Relaxed structures: Fm-3m NdN(100) on P2/c ScTaO4(110)

6 cells of NdN(100) on 2 of ScTaO4(110), with [001] along [001]; the film is strained by −0.5% and −3.9% in the plane and +1.5% along its normal. The learned potential PET-MAD placed the film on the substrate, for up to three pairs of terminations. DFT then relaxed up to 6 Å on each side of the interface, with the rest of the substrate held and the rest of the film rigid, and the same atoms of each slab alone.

The interface (54 N, 54 Nd, 80 O, 20 Sc and 20 Ta atoms), relaxed in r2SCAN+rVV10:
228
Lattice="5.1084 0 0 -0.2442 14.8684 0 0 0 56" pbc="T T F"
O 1.364 0.898 7.234
O 1.242 8.332 7.234
O 1.822 4.347 7.298
O 1.7 11.781 7.298
Sc 1.596 6.354 7.867
Sc 1.474 13.788 7.867
Ta 1.345 2.64 7.978
Ta 1.222 10.075 7.978
O 4.725 3.022 8.391
O 4.603 10.456 8.391
O 3.352 6.916 8.489
O 3.229 14.351 8.489
O 2.232 2.359 9.612
O 0.611 6.033 9.625
O 2.11 9.793 9.612
O 0.489 13.467 9.625
Ta 4.027 6.923 10.214
Ta 3.905 14.357 10.214
Sc 4.025 3.192 10.262
Sc 3.903 10.627 10.262
O 4.88 1.213 10.462
O 3.115 5.03 10.496
O 4.758 8.648 10.462
O 2.993 12.464 10.496
O 0.668 3.717 11.313
O 2.382 7.325 11.267
O 0.546 11.152 11.313
O 2.26 14.759 11.267
Sc 1.496 1.682 11.527
Ta 1.472 5.409 11.528
Sc 1.373 9.116 11.527
Ta 1.349 12.844 11.528
O 4.951 6.382 12.058
O 4.829 13.817 12.058
O 3.219 2.675 12.182
O 3.097 10.109 12.182
O 2.223 5.328 13.256
O 2.101 12.762 13.256
O 0.537 1.627 13.356
O 0.415 9.061 13.356
Ta 4.014 2.616 13.891
Sc 3.953 6.332 13.892
Ta 3.892 10.05 13.891
Sc 3.831 13.766 13.892
O 3.092 0.713 14.129
O 4.777 4.335 14.096
O 2.97 8.148 14.129
O 4.655 11.769 14.096
O 2.383 2.98 14.955
O 0.575 6.793 14.988
O 2.261 10.414 14.955
O 0.453 14.227 14.988
Ta 1.46 1.078 15.193
Sc 1.399 4.796 15.192
Ta 1.338 8.512 15.193
Sc 1.277 12.23 15.192
O 4.937 2.066 15.728
O 4.815 9.5 15.728
O 3.13 5.8 15.828
O 3.007 13.234 15.828
O 2.223 0.995 16.922
O 2.101 8.429 16.922
O 0.415 4.729 17.022
O 0.293 12.163 17.022
Sc 3.953 1.999 17.558
Ta 3.892 5.717 17.557
Sc 3.831 9.433 17.558
Ta 3.77 13.151 17.557
O 4.777 0.002 17.762
O 2.97 3.815 17.795
O 4.655 7.436 17.762
O 2.847 11.249 17.795
O 2.261 6.082 18.621
O 2.139 13.516 18.621
O 0.575 2.46 18.654
O 0.453 9.895 18.654
Sc 1.399 0.463 18.858
Ta 1.338 4.179 18.858
Sc 1.277 7.897 18.858
Ta 1.216 11.614 18.858
O 4.815 5.168 19.394
O 4.693 12.602 19.394
O 3.129 1.467 19.494
O 3.007 8.901 19.494
O 1.981 4.078 20.607
O 0.286 7.807 20.604
O 2.047 11.551 20.589
O 0.443 0.407 20.742
Sc 3.709 5.038 21.111
Ta 3.9 1.37 21.227
Ta 3.856 8.902 21.158
Sc 3.796 12.535 21.346
O 4.617 3.102 21.433
O 2.823 6.913 21.356
O 4.663 10.567 21.365
O 2.797 14.363 21.632
O 2.269 1.805 22.301
O 0.185 5.563 22.392
Ta 1.193 7.166 22.388
O 2.309 9.117 22.411
O 0.433 13.041 22.448
Sc 1.331 11.06 22.595
Sc 1.157 3.535 22.652
Ta 1.141 14.805 22.667
O 4.835 8.372 22.913
O 2.844 4.628 22.975
O 4.862 0.943 23.138
O 3.071 11.787 23.23
O 1.915 6.933 24.082
Sc 3.307 8.332 24.227
O 2.005 0.075 24.437
O 0.194 3.873 24.46
Ta 3.924 5.127 24.463
O 0.556 10.858 24.493
Sc 3.955 0.368 24.935
Ta 4.036 11.459 25.048
O 4.352 6.873 25.138
O 2.869 9.886 25.248
O 4.116 13.352 25.239
O 2.876 4.452 25.751
N 4.137 0.895 26.921
N 4.23 11.116 27.025
Nd 1.548 10.734 27.236
Nd 1.61 5.735 27.433
Nd 1.64 0.878 27.472
Nd 4.18 3.377 27.528
Nd 4.183 8.111 27.473
N 1.57 8.287 27.657
Nd 4.046 13.364 27.673
N 1.479 3.214 27.806
N 4.326 5.812 27.822
N 1.579 13.222 27.753
Nd 1.585 8.286 30.048
N 4.13 8.332 30.005
N 1.679 0.829 30.068
Nd 1.64 3.339 30.133
N 4.156 3.283 30.126
Nd 1.498 13.212 30.118
N 1.657 5.802 30.185
Nd 4.174 5.81 30.171
N 1.55 10.744 30.163
Nd 4.093 10.749 30.201
N 4.055 13.25 30.162
Nd 4.235 0.871 30.284
Nd 1.695 0.847 32.751
N 4.249 0.847 32.751
N 1.654 3.325 32.751
Nd 4.208 3.325 32.751
Nd 1.614 5.803 32.751
N 4.168 5.803 32.751
N 1.573 8.281 32.751
Nd 4.127 8.281 32.751
Nd 1.532 10.759 32.751
N 4.086 10.759 32.751
N 1.491 13.237 32.751
Nd 4.046 13.237 32.751
N 1.695 0.847 35.361
Nd 4.249 0.847 35.361
Nd 1.654 3.325 35.361
N 4.208 3.325 35.361
N 1.614 5.803 35.361
Nd 4.168 5.803 35.361
Nd 1.573 8.281 35.361
N 4.127 8.281 35.361
N 1.532 10.759 35.361
Nd 4.086 10.759 35.361
Nd 1.491 13.237 35.361
N 4.046 13.237 35.361
Nd 1.695 0.847 37.971
N 4.249 0.847 37.971
N 1.654 3.325 37.971
Nd 4.208 3.325 37.971
Nd 1.614 5.803 37.971
N 4.168 5.803 37.971
N 1.573 8.281 37.971
Nd 4.127 8.281 37.971
Nd 1.532 10.759 37.971
N 4.086 10.759 37.971
N 1.491 13.237 37.971
Nd 4.046 13.237 37.971
N 1.695 0.847 40.581
Nd 4.249 0.847 40.581
Nd 1.654 3.325 40.581
N 4.208 3.325 40.581
N 1.614 5.803 40.581
Nd 4.168 5.803 40.581
Nd 1.573 8.281 40.581
N 4.127 8.281 40.581
N 1.532 10.759 40.581
Nd 4.086 10.759 40.581
Nd 1.491 13.237 40.581
N 4.046 13.237 40.581
Nd 1.695 0.847 43.191
N 4.249 0.847 43.191
N 1.654 3.325 43.191
Nd 4.208 3.325 43.191
Nd 1.614 5.803 43.191
N 4.168 5.803 43.191
N 1.573 8.281 43.191
Nd 4.127 8.281 43.191
Nd 1.532 10.759 43.191
N 4.086 10.759 43.191
N 1.491 13.237 43.191
Nd 4.046 13.237 43.191
Nd 4.249 0.846 45.894
Nd 1.654 3.324 45.894
Nd 4.168 5.802 45.894
Nd 1.573 8.28 45.894
Nd 4.086 10.758 45.894
Nd 1.491 13.236 45.894
N 1.698 0.851 46.017
N 4.212 3.329 46.017
N 1.617 5.807 46.017
N 4.13 8.285 46.017
N 1.535 10.763 46.017
N 4.049 13.241 46.017
N 4.256 0.848 48.398
N 1.661 3.326 48.398
N 4.175 5.804 48.398
N 1.58 8.282 48.398
N 4.093 10.76 48.398
N 1.499 13.238 48.398
Nd 1.696 0.848 48.548
Nd 4.21 3.326 48.548
Nd 1.615 5.804 48.548
Nd 4.128 8.282 48.548
Nd 1.533 10.761 48.548
Nd 4.047 13.239 48.548

The strained slab of Fm-3m NdN(100) alone (54 N and 54 Nd atoms), relaxed in r2SCAN+rVV10:
108
Lattice="5.1084 0 0 -0.2442 14.8684 0 0 0 34.56" pbc="T T F"
Nd 1.474 1.105 6.914
Nd 3.988 3.583 6.914
Nd 1.393 6.061 6.914
Nd 3.906 8.539 6.914
Nd 1.311 11.017 6.914
Nd 3.824 13.495 6.914
N 4.045 1.105 7.027
N 1.45 3.583 7.027
N 3.964 6.061 7.027
N 1.369 8.539 7.027
N 3.883 11.017 7.027
N 1.288 13.495 7.027
N 1.479 1.105 9.393
N 3.992 3.583 9.393
N 1.397 6.061 9.393
N 3.911 8.539 9.393
N 1.316 11.017 9.393
N 3.829 13.495 9.393
Nd 4.031 1.104 9.454
Nd 1.436 3.583 9.454
Nd 3.95 6.061 9.454
Nd 1.355 8.539 9.454
Nd 3.868 11.017 9.454
Nd 1.274 13.495 9.454
Nd 1.479 1.105 12.06
N 4.033 1.105 12.06
N 1.438 3.583 12.06
Nd 3.992 3.583 12.06
Nd 1.397 6.061 12.06
N 3.951 6.061 12.06
N 1.356 8.539 12.06
Nd 3.911 8.539 12.06
Nd 1.316 11.017 12.06
N 3.87 11.017 12.06
N 1.275 13.495 12.06
Nd 3.829 13.495 12.06
N 1.479 1.105 14.671
Nd 4.033 1.105 14.671
Nd 1.438 3.583 14.671
N 3.992 3.583 14.671
N 1.397 6.061 14.671
Nd 3.951 6.061 14.671
Nd 1.356 8.539 14.671
N 3.911 8.539 14.671
N 1.316 11.017 14.671
Nd 3.87 11.017 14.671
Nd 1.275 13.495 14.671
N 3.829 13.495 14.671
Nd 1.479 1.105 17.281
N 4.033 1.105 17.281
N 1.438 3.583 17.281
Nd 3.992 3.583 17.281
Nd 1.397 6.061 17.281
N 3.951 6.061 17.281
N 1.356 8.539 17.281
Nd 3.911 8.539 17.281
Nd 1.316 11.017 17.281
N 3.87 11.017 17.281
N 1.275 13.495 17.281
Nd 3.829 13.495 17.281
N 1.479 1.105 19.891
Nd 4.033 1.105 19.891
Nd 1.438 3.583 19.891
N 3.992 3.583 19.891
N 1.397 6.061 19.891
Nd 3.951 6.061 19.891
Nd 1.356 8.539 19.891
N 3.911 8.539 19.891
N 1.316 11.017 19.891
Nd 3.87 11.017 19.891
Nd 1.275 13.495 19.891
N 3.829 13.495 19.891
Nd 1.479 1.105 22.501
N 4.033 1.105 22.501
N 1.438 3.583 22.501
Nd 3.992 3.583 22.501
Nd 1.397 6.061 22.501
N 3.951 6.061 22.501
N 1.356 8.539 22.501
Nd 3.911 8.539 22.501
Nd 1.316 11.017 22.501
N 3.87 11.017 22.501
N 1.275 13.495 22.501
Nd 3.829 13.495 22.501
Nd 4.033 1.103 25.204
Nd 1.438 3.582 25.204
Nd 3.951 6.06 25.204
Nd 1.356 8.538 25.204
Nd 3.87 11.016 25.204
Nd 1.275 13.494 25.204
N 1.482 1.109 25.326
N 3.995 3.587 25.326
N 1.4 6.065 25.326
N 3.914 8.543 25.326
N 1.319 11.021 25.326
N 3.832 13.499 25.326
N 4.04 1.105 27.707
N 1.445 3.583 27.707
N 3.959 6.061 27.707
N 1.364 8.54 27.707
N 3.877 11.018 27.707
N 1.282 13.496 27.707
Nd 1.48 1.106 27.857
Nd 3.993 3.584 27.857
Nd 1.398 6.062 27.857
Nd 3.912 8.54 27.857
Nd 1.317 11.018 27.857
Nd 3.83 13.496 27.857
